Relaxed structures from a DFT study of an O vacancy holding one H in amorphous In-Ga-Zn oxide (In:Ga:Zn = 10:1:1)

They can include metastable forms and reference structures, such as a clean host or a free molecule. Learned potentials proposed many of the starting structures, and made any amorphous part.

A periodic cell (Ga6HIn60O104Zn6, charge +1), relaxed in r2SCAN:
177
Lattice="13.3139 0 0 0 13.3139 0 0 0 13.3139" pbc="T T T"
O 12.49 2.182 0.098
O 1.859 7.766 0.102
O 8.553 10.699 0.118
In 6.328 3.283 0.214
O 2.409 4.819 0.163
Zn 10.849 5.703 0.186
In 6.354 6.723 0.267
In 13.056 7.843 0.315
O 4.689 8.49 0.418
In 6.539 9.697 0.382
O 1.872 2.332 0.539
O 12.737 5.692 0.824
O 6.081 11.719 0.751
O 10.026 0.223 0.948
In 9.731 9.236 0.904
In 8.129 12.651 0.893
O 4.646 2.332 1.028
In 2.809 9.654 1.023
In 12.9 11.303 0.995
O 4.865 5.585 1.224
In 0.489 1.046 1.371
In 2.957 6.481 1.412
O 9.589 3.147 1.612
Ga 8.521 4.733 1.639
O 10.043 5.779 1.949
In 2.941 3.443 1.994
O 1.182 10.537 2.025
O 11.194 10.57 1.997
O 6.995 3.633 2.239
O 7.458 6.304 2.244
O 6.92 0.461 2.314
O 12.702 7.988 2.441
O 12.784 12.959 2.405
O 6.401 9.41 2.527
In 5.198 12.193 2.525
O 2.759 8.185 2.671
O 3.702 10.718 2.739
In 5.643 2.041 2.945
O 2.137 5.226 2.866
O 9.243 8.9 2.901
In 10.749 12.702 2.878
In 11.882 5.822 2.993
O 8.792 11.893 3.131
O 4.173 0.526 3.178
Ga 10.345 2.872 3.247
O 12.073 3.604 3.15
In 5.846 5.254 3.154
O 1.552 1.976 3.257
O 4.385 3.693 3.514
In 4.7 8.708 3.46
In 11.262 9.105 3.583
Ga 2.037 10.902 3.64
O 9.995 1.19 3.933
In 8.47 6.973 3.928
In 1.062 7.862 3.906
In 7.785 10.188 3.919
O 4.721 6.724 4.097
Ga 2.752 0.875 4.239
In 7.839 0.156 4.267
O 10.506 7.046 4.325
O 6.317 11.81 4.321
O 9.58 3.973 4.546
O 1.857 12.555 4.471
In 0.192 3.066 4.567
O 13.083 6.376 4.587
In 3.25 5.342 4.729
O 6.723 1.955 4.766
O 1.193 9.775 4.855
O 11.439 12.317 4.901
O 7.08 5.441 4.954
Zn 7.761 3.618 5.183
O 7.745 8.491 5.175
O 4.354 9.704 5.224
O 1.668 4.199 5.487
In 0.047 12.684 5.474
O 2.187 7.083 5.551
O 11.658 9.339 5.594
O 3.419 1.585 5.75
O 12.908 1.408 5.79
In 10.586 0.637 6.019
O 12.417 4.103 6.132
Ga 10.594 4.19 6.106
In 5.348 11.319 6.149
O 8.627 0.011 6.19
O 4.382 4.223 6.28
In 10.885 7.506 6.314
In 5.385 1.995 6.453
In 0.583 5.784 6.469
In 3.255 8.64 6.595
Zn 2.764 3.136 6.73
O 7.229 10.66 6.802
In 5.874 5.511 6.879
O 9.982 5.7 6.885
In 13.253 9.622 6.905
O 10.204 2.613 7.005
O 7.004 3.427 7.053
O 5.785 13.233 7.063
In 7.587 8.67 7.271
O 0.342 11.688 7.292
O 4.432 7.151 7.404
O 12.71 7.364 7.38
In 12.589 2.362 7.772
O 9.61 8.308 7.838
O 4.206 10.585 7.782
O 11.424 0.395 7.947
O 7.277 6.61 7.946
O 1.731 9.254 7.881
In 7.803 12.413 7.872
O 1.398 2.932 8.023
O 1.801 5.909 8.232
In 8.519 2.775 8.312
O 2.736 13.175 8.348
O 4.462 1.996 8.422
In 2.269 11.175 8.59
O 12.43 4.188 8.839
In 9.248 6.2 8.757
Ga 3.435 6.598 8.933
Zn 12.925 12.698 8.86
O 12.108 9.598 9.02
Zn 10.125 9.819 8.952
In 4.749 13.215 8.991
O 8.517 0.866 9.166
O 4.97 5.391 9.196
O 9.267 11.544 9.184
O 7.044 8.952 9.324
In 2.155 1.555 9.39
In 12.576 7.53 9.449
O 9.511 4.181 9.523
O 6.495 12.04 9.515
Zn 10.294 0.033 9.569
O 0.035 1.229 9.556
In 1.135 4.502 9.598
In 5.336 10.168 9.582
In 5.016 3.386 9.791
In 6.186 7.069 9.907
O 4.295 8.313 9.859
O 7.09 3.145 10.013
O 10.761 6.765 10.135
O 0.891 11.439 10.198
O 2.862 3.513 10.377
O 3.909 11.653 10.363
In 11.39 3.851 10.574
O 11.708 12.477 10.639
O 8.072 6.355 10.659
O 2.617 6.455 10.694
H 0.299 7.532 10.829
In 7.341 1.179 10.909
In 12.37 10.534 10.911
O 5.232 0.838 11.032
O 9.89 9.662 10.985
In 8.215 10.998 11.051
O 10.878 1.806 11.174
O 0 4.309 11.347
O 2.038 0.889 11.352
In 8.343 4.316 11.351
In 9.438 7.72 11.545
In 12.799 0.83 11.561
O 6.239 10.305 11.64
In 3.632 5.039 11.825
O 5.215 6.559 11.81
In 3.466 8.179 11.788
In 2.2 12.072 11.787
O 4.945 3.417 11.955
In 5.352 12.214 12.063
O 7.653 12.809 12.058
O 10.282 4.342 12.306
O 2.791 10.119 12.351
O 8.033 2.386 12.522
In 3.602 1.596 12.585
O 12.776 9.809 12.8
O 0.395 12.795 13.025
O 7.935 8.088 13.149
In 10.205 2.092 13.219
O 7.607 4.984 13.244
O 10.852 7.716 13.186
O 3.671 12.861 13.152
In 0.44 4.005 13.295

A periodic cell (Ga6HIn60O104Zn6, charge +1), relaxed in HSE06:
177
Lattice="13.3139 0 0 0 13.3139 0 0 0 13.3139" pbc="T T T"
O 12.5 2.201 0.101
O 1.843 7.764 0.113
In 6.331 3.28 0.205
O 2.419 4.817 0.154
Zn 10.858 5.713 0.185
O 8.524 10.684 0.191
In 6.344 6.714 0.253
In 13.047 7.851 0.322
O 4.668 8.523 0.378
In 6.533 9.7 0.387
O 1.879 2.336 0.551
O 12.748 5.702 0.811
O 6.074 11.72 0.77
In 9.732 9.243 0.912
In 8.124 12.637 0.905
O 10 0.229 0.968
O 4.659 2.337 1.029
In 2.812 9.654 1.015
In 12.897 11.312 0.978
O 4.867 5.64 1.25
In 0.484 1.059 1.347
In 2.945 6.48 1.403
O 9.593 3.151 1.629
Ga 8.52 4.734 1.642
O 10.058 5.764 1.948
In 2.947 3.439 1.999
O 1.193 10.569 1.985
O 11.208 10.566 1.998
O 6.983 3.632 2.225
O 6.924 0.444 2.335
O 7.477 6.284 2.268
O 12.76 12.974 2.345
O 12.696 7.993 2.438
O 6.376 9.392 2.532
In 5.193 12.187 2.54
O 2.759 8.184 2.661
O 3.691 10.719 2.746
In 5.655 2.039 2.946
O 2.162 5.219 2.857
O 9.253 8.895 2.902
In 10.747 12.711 2.885
In 11.875 5.827 2.997
O 4.181 0.528 3.176
O 12.067 3.624 3.182
In 5.848 5.258 3.156
O 8.806 11.885 3.173
O 1.551 1.987 3.267
Ga 10.343 2.886 3.268
O 4.398 3.693 3.498
In 4.683 8.704 3.474
In 11.261 9.098 3.576
Ga 2.015 10.921 3.614
O 10.003 1.198 3.938
In 8.466 6.973 3.944
In 1.069 7.865 3.892
In 7.778 10.173 3.893
O 4.719 6.722 4.101
Ga 2.758 0.885 4.232
In 7.828 0.136 4.277
O 10.498 7.046 4.34
O 6.311 11.787 4.325
O 1.839 12.571 4.454
In 0.196 3.088 4.574
O 9.58 3.97 4.575
O 13.102 6.379 4.56
In 3.253 5.345 4.722
O 6.714 1.937 4.774
O 1.16 9.782 4.805
O 11.465 12.366 4.896
O 7.068 5.433 4.962
Zn 7.755 3.609 5.2
O 7.753 8.498 5.172
O 4.355 9.685 5.242
O 1.667 4.219 5.486
O 2.186 7.093 5.541
In 0.056 12.726 5.487
O 11.661 9.338 5.577
O 3.434 1.588 5.743
O 12.935 1.437 5.796
In 10.573 0.652 6.014
O 12.423 4.122 6.144
Ga 10.601 4.194 6.13
O 8.632 -0.001 6.187
In 5.357 11.296 6.158
O 4.379 4.239 6.273
In 10.874 7.523 6.322
In 5.389 1.967 6.466
In 0.583 5.808 6.454
In 3.272 8.613 6.605
Zn 2.764 3.142 6.716
In 13.273 9.632 6.842
O 7.223 10.647 6.81
In 5.873 5.499 6.881
O 10.01 5.711 6.913
O 10.184 2.614 7.005
O 6.999 3.404 7.069
O 5.784 13.21 7.074
In 7.588 8.666 7.269
O 0.346 11.692 7.272
O 4.41 7.127 7.43
O 12.705 7.387 7.37
In 12.609 2.347 7.772
O 9.601 8.32 7.827
O 1.735 9.288 7.823
O 4.213 10.583 7.791
O 11.45 0.415 7.923
O 7.272 6.602 7.935
In 7.798 12.402 7.855
O 1.407 2.901 8.024
O 1.777 5.888 8.237
In 8.519 2.778 8.33
O 4.502 1.983 8.441
O 2.769 13.177 8.364
In 2.285 11.188 8.549
In 9.233 6.202 8.762
Zn 12.944 12.707 8.848
O 12.415 4.12 8.862
Ga 3.417 6.564 8.946
Zn 10.127 9.804 8.991
In 4.777 13.209 9.017
O 12.108 9.609 9.065
O 9.269 11.548 9.148
O 8.52 0.871 9.173
O 4.967 5.378 9.208
O 6.996 8.929 9.297
In 2.173 1.55 9.397
In 12.538 7.544 9.437
O 9.509 4.185 9.533
O 6.521 12.008 9.508
Zn 10.295 13.289 9.508
O 0.057 1.218 9.586
In 1.112 4.471 9.582
In 5.322 10.159 9.593
In 5.03 3.38 9.803
In 6.163 7.061 9.904
O 4.292 8.316 9.88
O 7.098 3.145 10.038
O 10.72 6.819 10.123
O 0.953 11.453 10.176
O 2.864 3.539 10.347
O 3.949 11.663 10.38
In 11.384 3.818 10.595
O 11.732 12.454 10.603
O 8.051 6.352 10.656
O 2.62 6.471 10.701
H 0.303 7.488 10.778
In 7.375 1.18 10.926
In 12.49 10.553 10.9
O 5.286 0.822 11.041
O 9.743 9.652 10.975
In 8.159 11.019 10.993
O 10.876 1.802 11.224
O 2.126 0.891 11.343
O 13.311 4.304 11.34
In 8.346 4.325 11.355
In 12.76 0.813 11.559
In 9.388 7.727 11.555
O 6.233 10.319 11.649
In 3.62 5.035 11.806
O 5.204 6.539 11.811
In 3.453 8.19 11.789
In 2.243 12.087 11.774
O 4.928 3.409 11.959
In 5.372 12.221 12.079
O 7.673 12.799 12.063
O 10.275 4.357 12.299
O 2.731 10.114 12.346
O 8.036 2.391 12.533
In 3.626 1.589 12.608
O 12.757 9.812 12.79
O 0.386 12.803 12.987
In 10.2 2.092 13.25
O 7.599 4.981 13.247
O 10.826 7.735 13.18
O 7.897 8.076 13.161
O 3.691 12.859 13.154
In 0.453 4.017 13.279

A periodic cell (Ga6HIn60O104Zn6, net moment 1 μB), relaxed in r2SCAN:
177
Lattice="13.3139 0 0 0 13.3139 0 0 0 13.3139" pbc="T T T"
O 10.705 7.739 0.011
In 6.291 3.329 0.197
In 0.443 4.262 0.214
O 8.555 10.789 0.154
In 6.415 6.735 0.287
O 1.873 2.595 0.439
Zn 10.764 5.767 0.365
In 6.645 9.762 0.389
O 12.426 2.658 0.524
In 12.741 8.097 0.616
O 6.011 11.77 0.636
In 8.132 12.77 0.716
O 10.043 0.29 0.939
O 4.913 5.278 0.895
O 4.578 8.291 0.932
In 10.052 9.666 0.867
O 4.649 2.265 0.966
O 12.624 5.855 1.034
In 2.582 9.514 1.034
In 13.164 11.428 1.108
In 0.394 1.249 1.329
Ga 8.507 4.668 1.647
In 3.204 6.445 1.565
O 9.63 3.158 1.684
In 3.011 3.218 2.088
O 9.908 5.792 2.141
O 7.029 3.571 2.222
O 7.338 6.315 2.211
O 11.329 10.769 2.212
O 7.008 0.392 2.263
O 6.4 9.712 2.517
O 0.932 10.266 2.469
In 5.255 12.029 2.51
O 12.902 13.105 2.514
O 2.511 8.097 2.636
O 2.172 5.019 2.717
O 12.502 8.036 2.679
O 3.617 10.666 2.654
O 9.285 9.012 2.802
In 5.692 1.914 2.854
In 10.824 12.768 2.868
O 4.203 0.416 3.09
O 1.622 1.904 3.233
In 5.9 5.12 3.171
In 11.801 5.891 3.152
In 4.684 8.709 3.195
Ga 10.409 2.897 3.305
O 12.091 3.698 3.319
O 8.902 11.894 3.3
O 4.475 3.58 3.52
O 4.522 6.61 3.533
In 8.532 7.089 3.71
In 11.172 9.329 3.744
Ga 2.099 10.785 3.781
O 10.085 1.204 3.958
In 0.939 7.931 3.995
In 7.816 10.237 3.996
Ga 2.815 0.75 4.206
In 7.881 0.148 4.253
O 6.307 11.87 4.338
O 10.453 7.135 4.393
In 0.24 2.98 4.598
O 1.933 12.463 4.551
O 6.771 1.946 4.688
O 9.639 3.93 4.653
In 3.276 5.287 4.68
O 12.983 6.427 4.778
O 7.04 5.406 4.93
O 11.482 12.238 4.9
O 7.724 8.438 5.085
O 4.431 9.58 5.078
Zn 7.805 3.611 5.182
O 1.471 9.654 5.154
O 1.72 4.133 5.432
O 2.212 6.981 5.454
In 0.081 12.617 5.478
O 3.48 1.508 5.689
O 11.769 9.306 5.692
O 12.941 1.339 5.805
In 10.619 0.557 6.003
In 5.34 11.202 6.094
O 8.618 0.097 6.202
O 12.516 4.024 6.246
Ga 10.688 4.113 6.176
O 4.455 4.157 6.181
In 11.042 7.415 6.331
In 5.457 1.961 6.362
In 0.673 5.718 6.5
In 3.231 8.612 6.49
O 7.303 10.596 6.614
Zn 2.856 3.077 6.683
In 5.948 5.43 6.883
O 7.121 3.37 7.038
O 10.151 5.629 6.977
In 0.017 9.555 7.032
O 5.814 13.15 6.974
O 10.367 2.537 7.116
O 4.483 7.045 7.112
In 7.641 8.62 7.211
O 0.475 11.612 7.282
O 12.825 7.308 7.473
O 4.198 10.469 7.714
In 12.621 2.328 7.784
O 9.665 8.223 7.806
In 7.75 12.35 7.759
O 11.371 0.11 7.87
O 7.358 6.595 7.927
O 1.486 2.845 7.962
O 1.803 9.102 8.014
O 1.994 5.74 8.119
O 4.559 1.966 8.284
In 8.612 2.736 8.349
O 2.839 13.024 8.396
In 2.291 11.041 8.697
In 9.347 6.199 8.785
Ga 3.599 6.537 8.755
Zn 12.866 12.491 8.789
Zn 10.167 9.746 8.896
In 4.832 13.186 8.884
O 12.671 4.047 9.049
O 5.085 5.283 9.029
O 12.118 9.619 8.971
O 9.172 11.402 9.018
O 8.519 0.795 9.157
O 0.013 1.048 9.327
In 2.118 1.386 9.299
O 7.095 9.006 9.303
O 6.398 11.839 9.403
Zn 10.211 13.076 9.39
In 12.653 7.585 9.539
O 9.608 4.159 9.567
In 1.388 4.371 9.591
In 5.175 9.95 9.618
In 5.018 3.319 9.737
O 4.379 8.015 9.666
In 6.286 7.039 9.857
O 7.135 3.148 10.001
O 10.899 6.684 10.24
O 0.802 11.415 10.228
O 2.907 3.097 10.406
O 2.768 5.945 10.511
O 3.751 11.364 10.481
O 8.205 6.356 10.622
O 11.598 12.401 10.591
In 11.498 4.177 10.697
O 5.259 0.81 10.817
In 8.024 10.84 10.784
In 7.372 1.199 10.9
O 9.812 9.632 10.92
In 12.297 10.477 11.037
H 13.02 8.642 11.201
O 1.757 0.865 11.317
O 11.172 2.067 11.331
In 12.775 0.741 11.357
In 8.379 4.316 11.358
O 0.131 4.877 11.518
In 9.43 7.732 11.629
O 5.626 6.417 11.731
In 1.263 6.763 11.664
O 6.143 10.249 11.65
In 2.119 12.15 11.794
O 4.96 3.39 11.893
O 7.613 12.73 11.902
In 5.328 12.234 11.965
In 4.009 5.234 12.053
In 3.456 1.768 12.365
O 10.288 4.468 12.387
O 8.057 2.367 12.538
O 3.672 13.067 12.922
O 7.851 8.143 13.082
O 12.064 10.056 13.13
O 0.092 13.107 13.102
O 2.266 5.467 13.196
O 1.572 10.799 13.188
In 10.346 2.198 13.287
O 7.683 4.963 13.265
O 1.37 8 13.306

A periodic cell (Ga6HIn60O104Zn6, net moment 1 μB), relaxed in HSE06:
177
Lattice="13.3139 0 0 0 13.3139 0 0 0 13.3139" pbc="T T T"
In 10.379 2.213 0.026
In 6.266 3.357 0.196
In 0.459 4.297 0.234
In 6.417 6.732 0.288
O 8.565 10.819 0.254
O 1.87 2.611 0.444
Zn 10.774 5.796 0.355
In 6.691 9.789 0.39
O 12.427 2.733 0.61
In 12.735 8.113 0.622
O 5.993 11.761 0.648
In 8.129 12.802 0.711
In 10.113 9.725 0.845
O 4.929 5.285 0.872
O 4.512 8.273 0.941
O 10.024 0.317 0.967
O 4.648 2.278 0.974
O 12.626 5.882 1.045
In 2.562 9.497 1.014
In 13.183 11.47 1.093
In 0.371 1.281 1.332
Ga 8.499 4.668 1.65
In 3.238 6.433 1.586
O 9.629 3.172 1.714
In 3.018 3.196 2.1
O 9.906 5.804 2.127
O 7.015 3.582 2.216
O 7.341 6.305 2.233
O 11.357 10.809 2.208
O 7.006 0.376 2.275
O 0.937 10.289 2.423
O 6.426 9.626 2.502
In 5.224 12.044 2.503
O 12.893 13.136 2.503
O 2.472 8.08 2.606
O 2.198 4.998 2.705
O 12.509 8.061 2.676
O 3.618 10.653 2.664
In 5.705 1.92 2.849
O 9.356 9.049 2.777
In 10.828 12.788 2.885
O 4.202 0.431 3.083
In 11.805 5.9 3.148
O 1.62 1.914 3.242
In 5.916 5.122 3.215
In 4.669 8.708 3.175
Ga 10.394 2.911 3.342
O 12.066 3.722 3.371
O 8.929 11.889 3.383
O 4.486 3.582 3.514
O 4.512 6.603 3.517
In 8.613 7.177 3.59
In 11.223 9.373 3.733
Ga 2.075 10.784 3.758
O 10.096 1.211 3.976
In 0.956 7.902 3.989
In 7.816 10.229 3.968
Ga 2.81 0.749 4.2
In 7.852 0.118 4.27
O 6.286 11.83 4.312
O 10.479 7.117 4.391
O 1.917 12.464 4.531
In 0.23 3 4.61
O 6.753 1.914 4.694
O 9.621 3.918 4.698
In 3.275 5.264 4.673
O 13.031 6.398 4.733
O 11.508 12.272 4.906
O 6.958 5.342 4.996
O 7.803 8.435 5.053
O 4.441 9.534 5.081
O 1.448 9.641 5.112
Zn 7.788 3.591 5.224
O 1.71 4.138 5.434
O 2.229 6.965 5.451
In 0.091 12.652 5.487
O 3.48 1.489 5.688
O 11.753 9.314 5.687
O 12.968 1.361 5.816
In 10.601 0.557 6.005
In 5.338 11.164 6.085
O 8.61 0.081 6.205
O 4.427 4.146 6.19
Ga 10.686 4.121 6.205
O 12.515 4.036 6.276
In 10.996 7.44 6.334
In 5.448 1.941 6.367
In 0.671 5.732 6.492
In 3.239 8.581 6.482
O 7.283 10.562 6.605
Zn 2.839 3.059 6.672
In 5.918 5.404 6.907
O 10.169 5.641 7.01
In 0.012 9.557 7.005
O 5.805 13.114 6.96
O 10.367 2.541 7.137
O 7.113 3.318 7.073
O 4.467 7.024 7.138
In 7.633 8.59 7.184
O 0.48 11.609 7.261
O 12.799 7.319 7.444
O 4.2 10.454 7.709
In 7.739 12.318 7.73
O 11.373 0.115 7.849
In 12.629 2.328 7.782
O 9.639 8.228 7.802
O 7.345 6.578 7.93
O 1.489 2.83 7.974
O 1.802 9.119 7.96
O 1.953 5.749 8.141
O 4.587 1.952 8.289
In 8.615 2.733 8.376
O 2.862 13.017 8.422
In 2.304 11.039 8.659
In 9.334 6.196 8.8
Ga 3.584 6.516 8.769
Zn 12.862 12.481 8.759
Zn 10.163 9.734 8.919
In 4.856 13.182 8.879
O 5.068 5.257 9.044
O 12.119 9.623 8.961
O 9.165 11.401 8.983
O 12.68 3.992 9.101
O 8.536 0.804 9.186
O 0.013 1.03 9.313
In 2.108 1.364 9.3
O 7.047 8.984 9.266
O 6.407 11.815 9.375
Zn 10.214 13.052 9.36
In 12.618 7.583 9.51
O 9.617 4.154 9.592
In 1.39 4.35 9.592
In 5.156 9.925 9.614
O 4.361 7.995 9.68
In 5.023 3.293 9.751
In 6.272 7.025 9.849
O 7.139 3.158 10.03
O 10.86 6.748 10.227
O 0.859 11.396 10.217
O 2.896 3.055 10.398
O 2.752 5.913 10.52
O 3.784 11.353 10.473
O 11.636 12.365 10.547
O 8.194 6.353 10.627
In 11.505 4.12 10.73
In 7.98 10.848 10.713
O 5.312 0.796 10.784
In 7.395 1.207 10.918
O 9.712 9.637 10.915
In 12.393 10.472 11.02
H 13.036 8.635 11.157
In 12.787 0.699 11.332
O 1.745 0.832 11.314
O 11.217 2.052 11.407
In 8.383 4.32 11.372
O 0.125 4.879 11.54
In 9.397 7.749 11.632
O 5.625 6.428 11.732
In 1.25 6.752 11.651
O 6.156 10.264 11.653
In 2.188 12.136 11.758
O 4.919 3.4 11.9
O 7.619 12.725 11.909
In 5.359 12.245 11.96
In 4.011 5.263 12.061
In 3.42 1.791 12.364
O 10.291 4.474 12.391
O 8.034 2.379 12.556
O 3.709 13.106 12.871
O 7.826 8.142 13.092
O 12.089 10.085 13.113
O 0.036 13.155 13.121
O 2.269 5.516 13.206
O 1.311 8.069 13.211
O 1.625 10.871 13.208
O 7.682 4.969 13.27
O 10.703 7.778 13.309

A periodic cell (Ga6HIn60O104Zn6, charge -1), relaxed in r2SCAN:
177
Lattice="13.3139 0 0 0 13.3139 0 0 0 13.3139" pbc="T T T"
O 1.88 7.722 0.01
In 0.41 3.978 0.054
O 10.69 7.733 0.069
O 12.462 2.133 0.204
In 6.321 3.337 0.205
O 2.403 4.796 0.18
In 12.973 7.739 0.242
O 8.502 10.778 0.213
Zn 10.849 5.712 0.313
In 6.406 6.809 0.318
In 6.53 9.811 0.446
O 1.844 2.301 0.536
O 5.992 11.846 0.704
In 2.841 9.539 0.849
In 8.094 12.732 0.826
O 4.867 8.49 0.934
O 10.017 0.213 0.988
O 4.639 2.326 0.954
O 4.855 5.528 1.037
In 9.6 9.275 1.026
In 12.848 11.248 0.962
O 12.681 5.486 1.062
In 0.495 0.962 1.365
In 2.947 6.472 1.434
O 9.623 3.144 1.641
Ga 8.524 4.715 1.655
O 1.234 10.543 1.836
In 2.948 3.414 1.963
O 11.168 10.551 2.034
O 9.994 5.762 2.085
O 7.008 3.628 2.229
O 7.006 0.452 2.331
O 7.418 6.333 2.256
O 12.695 7.944 2.404
O 12.8 12.891 2.449
O 2.671 8.188 2.61
In 5.307 12.041 2.629
O 6.437 9.856 2.667
O 3.683 10.686 2.651
In 5.64 1.98 2.871
O 2.151 5.189 2.876
In 10.745 12.658 2.909
O 9.215 8.899 3.035
O 4.222 0.444 3.123
In 5.841 5.224 3.121
In 11.901 5.766 3.077
O 1.588 1.945 3.253
Ga 10.364 2.858 3.283
O 12.083 3.565 3.264
In 4.732 8.748 3.261
O 8.848 11.864 3.359
O 4.41 3.662 3.461
Ga 2.005 10.889 3.483
In 11.281 9.05 3.581
O 4.664 6.734 3.87
In 8.508 6.942 3.936
In 1.062 7.858 3.889
O 10.014 1.183 3.963
Ga 2.821 0.838 4.194
In 7.826 10.225 4.209
In 7.88 0.197 4.299
O 10.539 7.014 4.388
O 1.9 12.527 4.394
O 6.322 11.959 4.466
In 0.265 3.047 4.598
O 9.601 3.952 4.598
O 13.112 6.395 4.641
O 6.716 1.981 4.72
In 3.276 5.36 4.716
O 1.064 9.828 4.7
O 7.067 5.423 4.93
O 11.46 12.326 4.926
Zn 7.769 3.612 5.168
O 7.68 8.365 5.225
O 4.431 9.652 5.153
In 0.087 12.7 5.376
O 1.709 4.214 5.505
O 2.24 7.106 5.535
O 11.596 9.366 5.598
O 3.47 1.586 5.701
O 12.954 1.411 5.822
In 10.613 0.635 6.042
Ga 10.639 4.203 6.13
O 12.467 4.119 6.166
O 4.433 4.254 6.229
In 5.357 11.261 6.183
O 8.613 0.147 6.253
In 5.446 1.949 6.426
In 10.924 7.524 6.375
In 0.627 5.812 6.523
In 3.36 8.612 6.58
Zn 2.846 3.145 6.725
O 7.343 10.613 6.657
In 13.249 9.655 6.814
In 5.957 5.463 6.907
O 10.044 5.706 6.929
O 7.077 3.411 7.043
O 10.314 2.639 7.082
O 5.815 13.181 7.082
O 0.382 11.72 7.21
In 7.527 8.598 7.299
O 4.583 7.158 7.405
O 12.77 7.428 7.406
O 1.747 9.299 7.725
In 12.637 2.469 7.769
O 4.211 10.515 7.786
In 7.801 12.393 7.837
O 11.351 0.295 7.936
O 9.57 8.318 7.855
O 1.484 2.972 8.029
O 7.384 6.511 8.017
O 1.916 5.851 8.202
In 8.579 2.807 8.344
O 2.811 13.182 8.273
O 4.588 2.006 8.351
In 2.241 11.209 8.465
In 9.43 6.25 8.831
Zn 12.875 12.691 8.776
O 12.569 4.295 8.908
Ga 3.499 6.574 8.915
O 12.1 9.713 8.981
Zn 10.14 9.819 8.957
In 4.806 13.207 8.985
O 9.249 11.543 9.127
O 8.507 0.884 9.183
O 4.992 5.356 9.201
In 2.102 1.475 9.337
O 6.769 8.879 9.274
O 13.295 1.233 9.404
O 6.487 11.887 9.469
O 9.607 4.204 9.561
In 12.876 7.717 9.551
Zn 10.27 13.303 9.553
In 1.313 4.463 9.713
In 5.012 3.344 9.829
In 5.065 10.014 9.751
In 6.306 6.939 9.922
O 3.775 8.269 9.853
O 7.141 3.227 10.036
O 10.955 6.952 10.145
O 0.893 11.472 10.093
O 3.884 11.708 10.359
O 2.939 3.145 10.467
In 11.486 3.873 10.607
O 11.716 12.539 10.643
O 2.554 6.064 10.678
O 8.247 6.397 10.694
O 5.259 0.917 10.934
In 7.376 1.254 10.921
O 9.712 9.697 10.945
In 12.391 10.611 10.885
In 8.046 11.005 10.912
In 2.032 8.229 11.141
O 10.908 1.852 11.21
O 1.781 0.844 11.318
O 0.141 3.819 11.37
In 8.431 4.346 11.393
In 12.852 0.919 11.516
In 9.556 7.77 11.617
O 6.127 10.325 11.682
O 5.461 6.611 11.782
In 2.124 12.084 11.772
O 4.988 3.541 11.951
In 5.305 12.31 12.045
O 7.608 12.824 12.001
In 3.865 5.289 12.071
H 12.852 6.755 12.08
O 2.582 10.074 12.199
O 10.367 4.399 12.334
In 3.448 1.761 12.409
O 8.064 2.404 12.562
O 12.676 9.8 12.748
O 0.322 12.763 13.027
O 3.591 13.022 12.99
O 7.914 8.201 13.206
In 10.266 2.082 13.262
O 7.663 5.017 13.268
